Relaxed point defects in W4SeTe7 (P63mc)

Each is one defect in a periodic cell, named by the atoms that it adds and removes. Nearby atoms may have rearranged, and its site needn't be the most stable one. Unless it was free, the lattice is the bulk crystal's, which may come from another functional.

W in place of one Se atom (Se5Te42W25, charge -2), relaxed in r2SCAN+rVV10:
72
Lattice="10.521 6.0743 0 0 12.1485 0 0 0 14.1693" pbc="T T T"
Te 6.973 4.057 1.495
Te 3.475 10.14 1.493
Te 10.494 10.134 1.536
Te 8.781 7.021 1.782
Te 1.811 7.108 1.768
Te 5.314 13.123 1.808
Te 1.724 0.999 1.887
Te 3.496 4.076 1.881
Te 5.207 7.077 1.91
Te 6.949 10.139 1.875
Te 8.719 13.203 1.877
Te 10.494 16.246 1.903
W 5.534 4.891 3.603
W 1.473 5.019 3.649
W 8.435 4.954 3.602
W 7.089 8.047 3.607
W 0.082 8.062 3.6
W 3.428 8.429 3.601
W 2.032 10.965 3.602
W 4.938 11.041 3.602
W 8.988 11.004 3.628
W 3.591 14.124 3.597
W 6.928 14.49 3.6
W 10.423 8.369 3.659
Te 1.715 1.016 5.314
Te 3.468 4.074 5.316
Te 5.212 7.085 5.31
Te 6.988 10.148 5.318
W 10.486 10.151 5.306
Te 8.736 13.166 5.314
Te 10.489 16.235 5.31
Te 8.806 7.038 5.409
Te 1.801 7.076 5.409
Te 5.318 13.119 5.39
Se 6.989 4.047 5.486
Se 3.491 10.132 5.487
Te 0.004 8.099 8.717
Te 7.016 8.093 8.715
Te 3.514 14.167 8.721
Te 0.008 2.032 8.817
Te 1.748 5.05 8.818
Te 5.25 5.063 8.797
Te 3.511 8.093 8.809
Te 1.745 11.142 8.797
Te 5.265 11.134 8.807
Te 8.781 11.127 8.805
Te 7.017 14.167 8.807
Te 8.773 17.208 8.809
W 3.515 3.984 10.6
W 7.006 4.05 10.607
W 1.706 7.11 10.598
W 5.318 7.107 10.595
W 8.723 7.115 10.598
W 0.01 10.063 10.597
W 3.5 10.128 10.607
W 7.026 10.06 10.593
W 10.518 10.123 10.633
W 1.813 13.184 10.6
W 5.219 13.185 10.601
W 8.826 13.18 10.593
Se 0.002 8.095 12.209
Se 7.017 8.097 12.208
Se 3.514 14.167 12.214
Te 0.005 2.006 12.412
Te 1.771 5.065 12.411
Te 5.25 5.067 12.409
Te 3.514 8.088 12.399
Te 1.743 11.141 12.41
Te 5.274 11.132 12.399
Te 8.751 11.144 12.416
Te 7.024 14.161 12.4
Te 8.778 17.209 12.399

W in place of one Se atom (Se5Te42W25, charge -1, atomic moments summing to 0.8 μB), relaxed in r2SCAN+rVV10:
72
Lattice="10.521 6.0743 0 0 12.1485 0 0 0 14.1693" pbc="T T T"
Te 6.976 4.063 1.494
Te 3.466 10.127 1.499
Te 10.494 10.134 1.546
Te 8.769 7.024 1.794
Te 1.798 7.112 1.779
Te 5.327 13.115 1.837
Te 1.731 1.004 1.87
Te 3.503 4.07 1.857
Te 5.214 7.074 1.906
Te 6.957 10.151 1.868
Te 8.719 13.184 1.881
Te 10.502 16.247 1.898
W 5.498 4.883 3.599
W 8.453 4.943 3.599
W 1.5 5.007 3.642
W 0.057 8.064 3.603
W 7.077 8.087 3.608
W 3.433 8.405 3.599
W 10.439 8.358 3.648
W 2.021 11.003 3.599
W 4.948 10.991 3.601
W 3.569 14.143 3.592
W 6.971 14.509 3.601
W 9.002 10.982 3.656
Te 1.727 1.026 5.33
W 0.014 4.049 5.316
Te 3.48 4.064 5.336
Te 5.216 7.078 5.308
Te 6.992 10.155 5.344
Te 8.736 13.159 5.33
Te 10.498 16.244 5.313
Te 8.792 7.05 5.397
Te 1.784 7.078 5.405
Te 5.323 13.116 5.36
Se 6.986 4.059 5.481
Se 3.475 10.122 5.475
Te 0 8.101 8.721
Te 7.013 8.096 8.72
Te 3.514 14.168 8.724
Te 0.003 2.036 8.815
Te 1.743 5.051 8.816
Te 5.252 5.065 8.798
Te 3.509 8.094 8.808
Te 1.745 11.141 8.797
Te 5.263 11.135 8.806
Te 8.777 11.13 8.809
Te 7.015 14.168 8.805
Te 8.771 17.21 8.808
W 3.513 3.991 10.595
W 7.006 4.049 10.606
W 1.706 7.11 10.596
W 5.312 7.107 10.595
W 8.723 7.115 10.597
W 0.008 10.069 10.596
W 3.5 10.127 10.605
W 7.021 10.066 10.594
W 10.516 10.124 10.632
W 1.806 13.184 10.596
W 5.22 13.184 10.601
W 8.82 13.182 10.594
Se 0.001 8.097 12.204
Se 7.015 8.097 12.205
Se 3.51 14.17 12.206
Te 0.004 2.006 12.409
Te 1.769 5.066 12.407
Te 5.248 5.067 12.404
Te 3.51 8.088 12.398
Te 1.742 11.143 12.407
Te 5.27 11.134 12.4
Te 8.749 11.145 12.414
Te 7.02 14.163 12.401
Te 8.776 17.211 12.398

W in place of one Te atom (Se6Te41W25, charge -2, atomic moments summing to 1.6 μB), relaxed in r2SCAN+rVV10:
72
Lattice="10.521 6.0743 0 0 12.1485 0 0 0 14.1693" pbc="T T T"
Te 0.049 4.02 1.578
Te 7.002 4.107 1.617
Te 3.452 10.1 1.622
Te 3.6 4.003 1.744
Te 1.713 7.07 1.722
Te 8.76 7.126 1.726
Te 1.835 13.105 1.735
Te 5.214 7.114 1.763
Te 6.939 10.226 1.765
Te 8.639 13.17 1.771
Te 10.474 16.222 1.761
W 5.761 12.871 2.356
W 0.019 2.109 3.499
W 1.684 5.006 3.499
W 5.394 5.072 3.547
W 8.658 5.092 3.542
W 6.991 8.142 3.531
W 3.418 8.169 3.543
W 1.809 11.023 3.543
W 8.937 11.031 3.504
W 3.674 14.065 3.455
W 10.478 14.17 3.531
W 4.982 10.932 3.66
W 7.046 14.521 3.66
Se 0.058 4.015 5.165
Te 3.544 4.009 5.254
Se 7.022 4.253 5.337
Te 1.707 7.038 5.316
Te 5.221 7.126 5.317
Te 8.785 7.146 5.311
Se 3.332 10.015 5.331
Te 7.029 10.148 5.324
Te 1.8 13.146 5.261
Te 5.344 13.11 5.327
Te 8.753 13.134 5.319
Te 10.469 16.212 5.316
Te 3.505 2.026 8.731
Te 7.011 8.103 8.739
Te 10.517 14.175 8.74
Te 0.002 2.026 8.815
Te 1.753 5.059 8.814
Te 5.251 5.069 8.806
Te 8.769 5.069 8.82
Te 3.502 8.095 8.82
Te 1.743 11.141 8.806
Te 5.259 11.138 8.809
Te 8.761 11.141 8.823
Te 7.012 14.173 8.809
W 3.512 4 10.608
W 7.002 4.051 10.615
W 1.704 7.108 10.612
W 5.306 7.107 10.612
W 8.724 7.12 10.612
W 0.006 10.075 10.612
W 3.5 10.134 10.615
W 7.009 10.077 10.614
W 10.519 10.125 10.625
W 1.799 13.182 10.609
W 5.215 13.188 10.604
W 8.806 13.191 10.614
Se 3.507 2.026 12.213
Se 7.01 8.102 12.217
Se 10.516 14.176 12.217
Te 0.004 2.016 12.418
Te 1.763 5.063 12.418
Te 5.252 5.067 12.422
Te 8.769 5.067 12.411
Te 3.504 8.095 12.411
Te 1.745 11.142 12.422
Te 8.754 11.145 12.424
Te 5.259 11.151 12.423
Te 7.001 14.168 12.423

W in place of one Te atom (Se6Te41W25, charge -4), loosely relaxed in r2SCAN+rVV10:
72
Lattice="10.521 6.0743 0 0 12.1485 0 0 0 14.1693" pbc="T T T"
Te 0.003 4.044 1.539
Te 6.996 4.095 1.589
Te 3.463 10.114 1.603
Te 3.584 4.002 1.705
Te 1.707 7.079 1.679
Te 5.207 7.111 1.721
Te 8.748 7.124 1.684
Te 6.931 10.211 1.658
Te 1.823 13.118 1.692
Te 8.641 13.187 1.68
Te 10.474 16.229 1.717
W 5.823 12.829 2.367
W 1.659 5.021 3.449
W 8.836 11.079 3.445
W 3.678 14.056 3.411
W 5.377 5.072 3.507
W 8.666 5.093 3.504
W 3.414 8.163 3.506
W 6.98 8.151 3.495
W 10.514 8.194 3.451
W 1.796 11.044 3.504
W 10.466 14.179 3.495
W 5.035 10.894 3.641
W 7.079 14.503 3.634
Se 0.002 4.045 5.088
Te 3.522 4.011 5.208
Te 1.785 13.164 5.221
Se 7.017 4.251 5.29
Te 1.704 7.036 5.28
Te 5.212 7.119 5.284
Te 8.784 7.143 5.273
Se 3.332 10.022 5.281
Te 7.041 10.127 5.329
Te 5.352 13.098 5.291
Te 8.763 13.136 5.31
Te 10.471 16.221 5.285
Te 0.021 8.106 8.547
Te 7.028 8.086 8.549
Te 3.519 14.176 8.546
Te 0.022 1.989 8.935
Te 1.791 5.059 8.947
Te 5.211 5.104 8.86
Te 3.508 8.056 8.946
Te 5.306 11.141 8.945
Te 1.699 11.167 8.858
Te 8.699 11.182 8.91
Te 7.03 14.125 8.935
Te 8.801 17.228 8.961
W 3.596 3.757 10.644
W 5.549 7.192 10.647
W 0.073 9.818 10.648
W 2.054 13.245 10.642
W 4.979 13.331 10.637
W 6.922 4.062 10.652
W 1.466 7.23 10.651
W 8.51 7.283 10.654
W 7.056 9.778 10.654
W 10.459 10.145 10.666
W 3.438 10.172 10.65
W 9.08 13.314 10.653
Te 8.8 17.219 12.342
Te 0.032 1.98 12.368
Te 1.8 5.058 12.36
Te 5.213 5.102 12.434
Te 3.514 8.062 12.355
Te 1.702 11.166 12.432
Te 5.297 11.151 12.356
Te 8.699 11.183 12.417
Te 7.018 14.127 12.366
Se 0.023 8.113 12.535
Se 7.017 8.083 12.534
Se 3.522 14.172 12.507

W in place of one Te atom (Se6Te41W25, charge -1, atomic moments summing to 0.7 μB), relaxed in r2SCAN+rVV10:
72
Lattice="10.521 6.0743 0 0 12.1485 0 0 0 14.1693" pbc="T T T"
Te 0.017 4.038 1.605
Te 7.004 4.1 1.642
Te 3.464 10.105 1.65
Te 3.595 3.999 1.738
Te 1.708 7.081 1.716
Te 5.215 7.108 1.745
Te 8.747 7.125 1.719
Te 6.939 10.198 1.717
Te 1.834 13.111 1.724
Te 8.659 13.184 1.727
Te 10.479 16.225 1.742
W 5.814 12.841 2.379
W 0.004 2.094 3.492
W 1.688 5.026 3.493
W 5.371 5.083 3.544
W 8.687 5.098 3.539
W 3.428 8.143 3.54
W 6.974 8.143 3.53
W 1.787 11.043 3.539
W 8.839 11.083 3.492
W 3.669 14.064 3.453
W 10.469 14.184 3.529
W 5.045 10.894 3.668
W 7.1 14.493 3.666
Se 0.017 4.037 5.111
Te 3.534 4.004 5.251
Se 7.024 4.248 5.309
Te 1.703 7.045 5.316
Te 5.221 7.119 5.33
Te 8.777 7.146 5.311
Se 3.339 10.019 5.299
Te 5.356 13.102 5.312
Te 8.776 13.137 5.35
Te 1.797 13.157 5.261
Te 10.475 16.215 5.326
Te 7.043 10.122 5.361
Te 3.504 2.027 8.74
Te 0.001 2.026 8.818
Te 1.753 5.061 8.818
Te 5.251 5.069 8.81
Te 8.769 5.068 8.825
Te 3.502 8.095 8.825
Te 7.01 8.102 8.751
Te 1.743 11.141 8.811
Te 5.258 11.138 8.812
Te 8.762 11.14 8.83
Te 7.012 14.175 8.811
Te 10.517 14.175 8.752
W 0.001 4.05 10.628
W 3.512 4.006 10.611
W 7.002 4.05 10.618
W 1.706 7.107 10.617
W 5.303 7.105 10.616
W 8.726 7.119 10.617
W 0.006 10.079 10.617
W 3.5 10.134 10.618
W 7.005 10.079 10.618
W 1.794 13.179 10.612
W 5.221 13.185 10.605
W 8.801 13.192 10.618
Se 3.507 2.025 12.208
Se 7.008 8.102 12.219
Se 10.515 14.177 12.219
Te 0.003 2.016 12.421
Te 1.762 5.063 12.421
Te 5.253 5.066 12.424
Te 8.768 5.066 12.414
Te 3.504 8.097 12.415
Te 1.747 11.141 12.424
Te 8.755 11.144 12.424
Te 5.257 11.151 12.423
Te 7 14.169 12.424

W in place of one Te atom (Se6Te41W25, charge -3, atomic moments summing to 0.7 μB), relaxed in r2SCAN+rVV10:
72
Lattice="10.521 6.0743 0 0 12.1485 0 0 0 14.1693" pbc="T T T"
Te 0.012 4.039 1.552
Te 7 4.094 1.594
Te 3.458 10.102 1.599
Te 3.586 4.003 1.701
Te 1.712 7.075 1.678
Te 5.212 7.107 1.721
Te 8.753 7.12 1.681
Te 6.932 10.205 1.673
Te 1.836 13.114 1.699
Te 8.658 13.186 1.686
Te 10.476 16.229 1.713
W 5.821 12.84 2.341
W 8.841 11.082 3.448
W 3.671 14.077 3.425
W 1.677 5.022 3.454
W 5.37 5.067 3.506
W 8.674 5.097 3.502
W 6.987 8.146 3.491
W 3.417 8.151 3.505
W 10.518 8.178 3.454
W 1.795 11.037 3.502
W 10.472 14.178 3.493
W 5.032 10.896 3.624
W 7.101 14.495 3.63
Se 0.009 4.039 5.08
Te 3.526 4.018 5.221
Te 1.79 13.156 5.219
Se 7.02 4.245 5.282
Te 1.706 7.037 5.282
Te 5.219 7.116 5.28
Te 8.783 7.142 5.275
Se 3.339 10.017 5.272
Te 7.037 10.13 5.317
Te 5.359 13.099 5.273
Te 8.774 13.133 5.31
Te 10.473 16.221 5.286
Te 0.02 8.11 8.53
Te 7.035 8.11 8.529
Te 3.534 14.184 8.512
Te 0.013 1.97 8.907
Te 5.2 5.119 8.9
Te 3.512 8.036 8.907
Te 1.694 11.192 8.899
Te 8.707 11.191 8.911
Te 7.028 14.117 8.902
Te 1.781 5.065 8.981
Te 5.289 11.139 8.974
Te 8.796 17.223 8.979
W 2.043 1.186 10.645
W 3.59 3.688 10.646
W 5.541 7.262 10.65
W 0.076 9.769 10.649
W 4.989 13.388 10.64
W 6.92 4.008 10.652
W 1.476 7.311 10.653
W 8.494 7.318 10.653
W 7.088 9.768 10.652
W 3.414 10.081 10.651
W 10.429 10.083 10.663
W 9.045 13.338 10.653
Te 1.782 5.062 12.335
Te 5.278 11.147 12.333
Te 8.789 17.215 12.331
Te 0.018 1.961 12.393
Te 5.205 5.118 12.401
Te 3.516 8.041 12.393
Te 1.698 11.192 12.399
Te 8.708 11.193 12.41
Te 7.014 14.115 12.397
Se 0.014 8.109 12.555
Se 7.027 8.106 12.556
Se 3.537 14.173 12.552

W in place of one Te atom (Se6Te41W25, charge -5, atomic moments summing to 2.5 μB), relaxed in r2SCAN+rVV10:
72
Lattice="10.521 6.0743 0 0 12.1485 0 0 0 14.1693" pbc="T T T"
Te 0.049 4.017 1.527
Te 6.996 4.104 1.57
Te 3.446 10.101 1.57
Te 3.595 4 1.706
Te 1.716 7.063 1.684
Te 5.211 7.113 1.735
Te 8.767 7.122 1.685
Te 6.926 10.235 1.721
Te 1.84 13.107 1.708
Te 8.633 13.174 1.727
Te 10.469 16.226 1.731
W 5.768 12.871 2.324
W 3.669 14.079 3.433
W 0.018 2.111 3.46
W 1.683 4.998 3.459
W 5.389 5.059 3.51
W 8.642 5.096 3.505
W 7.002 8.144 3.491
W 3.406 8.179 3.506
W 1.815 11.018 3.507
W 8.935 11.031 3.457
W 10.479 14.161 3.493
W 4.963 10.939 3.619
W 7.041 14.526 3.626
Se 0.051 4.016 5.125
Te 3.538 4.022 5.231
Te 1.792 13.142 5.227
Se 7.015 4.256 5.31
Te 1.711 7.03 5.28
Te 5.217 7.126 5.269
Te 8.792 7.144 5.276
Se 3.326 10.014 5.304
Te 7.02 10.156 5.278
Te 5.344 13.11 5.294
Te 8.748 13.13 5.278
Te 10.463 16.215 5.273
Te 0.014 8.099 8.533
Te 7.032 8.106 8.533
Te 3.531 14.174 8.517
Te 0.015 1.979 8.932
Te 5.193 5.114 8.879
Te 3.516 8.046 8.93
Te 1.686 11.187 8.88
Te 8.707 11.182 8.879
Te 7.032 14.127 8.925
Te 1.786 5.065 8.967
Te 5.295 11.14 8.96
Te 8.802 17.222 8.965
W 3.587 3.703 10.643
W 6.921 4.058 10.648
W 5.564 7.224 10.645
W 1.466 7.286 10.648
W 8.48 7.288 10.648
W 0.074 9.788 10.645
W 7.098 9.796 10.648
W 3.413 10.126 10.648
W 2.065 13.3 10.643
W 9.067 13.285 10.648
W 4.983 13.359 10.637
W 10.424 10.132 10.658
Te 1.788 5.062 12.338
Te 5.286 11.146 12.34
Te 8.795 17.215 12.337
Te 0.02 1.973 12.364
Te 5.197 5.112 12.415
Te 3.52 8.052 12.365
Te 1.69 11.185 12.413
Te 8.705 11.184 12.433
Te 7.022 14.128 12.369
Se 0.007 8.102 12.542
Se 7.025 8.106 12.543
Se 3.537 14.167 12.544
